Relaxed surfaces of V2O5 (P4/n)

Miller indices refer to the conventional cell with roughly a = 6.3 Å, c = 4.4 Å. A slab's termination, or an adsorbate's site, needn't be the most stable one. Unless it was free, the lattice is the bulk crystal's, which may come from another functional.

A (100) slab (20 O and 8 V atoms), relaxed in r2SCAN:
28
Lattice="4.4186 0 0 0 6.328 0 0 0 26.7823" pbc="T T F"
O 3.444 1.611 7.166
O 0.947 0.001 8.168
V 0.056 1.552 8.347
O 0.941 3.118 8.334
O 3.042 4.744 8.664
V 1.465 4.754 8.814
O 3.558 1.45 9.854
O 1.198 4.891 10.559
O 3.485 3.408 11.536
O 1.52 1.588 11.607
V 3.104 1.592 11.588
V 0.062 4.74 11.868
O 3.516 6.133 11.911
O 0.891 4.524 13.303
O 3.528 1.804 13.479
O 0.903 0.195 14.871
V 4.356 1.588 14.914
O 0.934 2.92 15.246
V 1.314 4.736 15.194
O 2.898 4.74 15.176
O 3.221 1.437 16.224
O 0.861 4.878 16.928
V 2.953 1.574 17.968
O 1.376 1.584 18.118
O 3.478 3.21 18.449
V 4.363 4.776 18.435
O 3.471 6.327 18.615
O 0.974 4.717 19.616

A (211) slab (50 O and 20 V atoms), relaxed in r2SCAN:
70
Lattice="7.718 0 0 2.6588 9.6199 0 0 0 30.8843" pbc="T T F"
O 1.846 1.267 7.114
V 2.08 1.408 8.658
O 3.653 2.164 8.947
O 0.79 2.431 9.435
O 4.645 9.45 9.39
O 6.065 3.665 9.779
O 3.465 4.706 9.8
V 4.265 3.381 10.085
V 7.537 3.287 10.564
O 8.412 4.616 11.148
V 4.227 9.157 11.131
O 2.658 9.082 11.257
O 3.873 2.792 11.647
O 4.959 7.759 11.805
O 7.135 2.297 11.893
O 2.11 0.993 11.983
O 8.383 7.238 11.96
O 5.638 5.208 12.081
V 9.065 5.876 12.346
O 3.079 6.013 12.289
V 4.776 6.259 12.878
V 3.215 1.806 13.121
V 6.667 2.211 13.648
O 5.006 2.065 13.743
O 2.312 2.82 13.938
O 8.647 5.512 13.989
O 6.028 7.114 14.031
O 3.279 0.28 14.188
O 7.425 0.879 14.332
O 7.117 3.618 14.415
O 4.363 5.182 14.413
O 3.244 7.947 14.504
O 8.364 8.548 14.682
V 6.63 8.467 14.838
V 10.008 8.885 15.345
V 8.345 4.619 15.539
V 4.005 5.037 16.046
O 2.271 4.955 16.202
O 7.391 5.557 16.381
O 0.859 0.266 16.469
O 6.272 8.321 16.471
O 8.27 3.005 16.553
O 4.697 3.604 16.696
O 5.665 1.064 16.946
O 4.607 6.389 16.853
O 9.706 7.992 16.895
O 2.97 1.818 17.141
V 1.309 1.673 17.237
V 4.761 2.078 17.763
V 5.859 7.245 18.006
V 9.288 7.628 18.538
O 7.557 7.491 18.595
O 4.997 8.296 18.804
O 5.866 2.891 18.902
O 2.252 6.266 18.924
O 0.842 1.587 18.991
O 5.676 5.744 19.08
O 4.104 1.092 19.237
O 7.977 4.422 19.628
O 9.941 8.888 19.736
V 6.408 4.347 19.753
V 0.44 0.597 20.321
V 3.711 0.503 20.799
O 1.911 0.219 21.105
O 7.17 8.798 21.084
O 7.186 1.453 21.449
O 5.99 4.054 21.494
O 4.323 1.72 21.937
V 5.897 2.476 22.226
O 6.13 2.617 23.77

A (121) slab (50 O and 20 V atoms), relaxed in r2SCAN with the first 26 atoms held:
70
Lattice="7.718 0 0 -2.6588 9.6199 0 0 0 26.1181" pbc="T T F"
O 5.444 5.298 11.08
O 6.913 0.639 11.212
V 3.762 5.099 11.272
O 1.956 8.134 11.534
O 3.426 3.476 11.667
O 0.346 5.576 11.689
O 2.055 1.176 12.046
O 6.693 3.276 12.068
O -2.214 8.238 12.201
V 6.356 1.653 12.463
O 3.205 6.113 12.523
O 4.675 1.454 12.655
V 2.959 2.151 12.898
V 1.971 7.329 13.22
O 0.255 8.026 13.463
O 1.725 3.368 13.595
V -1.426 7.827 13.655
O 7.144 1.243 13.917
O 5.955 6.204 14.05
O 2.875 8.305 14.072
O 4.584 3.904 14.429
O 1.504 6.005 14.452
O 2.974 1.346 14.584
V 1.168 4.382 14.846
O -1.983 8.841 14.906
O -0.514 4.183 15.038
O -1.244 4.841 6.519
O 4.718 1.17 7.072
O 1.951 5.478 7.321
O -0.127 2.562 7.63
O 4.495 6.163 7.768
V 5.823 4.957 7.937
O 2.584 2.463 8.053
V 4.213 1.928 8.346
V 2.831 6.31 8.312
O 5.109 3.44 8.588
V 0.947 2.287 8.748
O 1.879 7.808 8.73
O -0.671 5.367 9.138
O 0.804 0.62 9.25
O 4.188 0.737 9.73
O 2.848 5.394 9.825
O 4.544 7.992 9.756
O 0.642 3.357 10.099
V 1.228 8.67 10.083
O -0.417 8.402 10.227
V -2.254 9.027 10.508
V -0.509 4.592 10.795
V 5.439 4.889 15.323
V 7.184 0.454 15.61
O 5.347 1.078 15.891
V 3.702 0.81 16.035
O 4.288 6.124 16.019
O 2.082 4.086 16.293
O 0.386 1.489 16.362
O 0.742 8.744 16.389
O 4.126 8.861 16.869
O 5.601 4.114 16.98
O 3.051 1.673 17.388
V 3.983 7.194 17.37
O -0.179 6.041 17.53
V 2.099 3.171 17.806
V 0.717 7.552 17.772
O 2.346 7.018 18.065
V -0.893 4.523 18.182
O 0.435 3.318 18.351
O 5.057 6.918 18.489
O 2.98 4.003 18.797
O 0.212 8.31 19.047
O 6.175 4.64 19.599
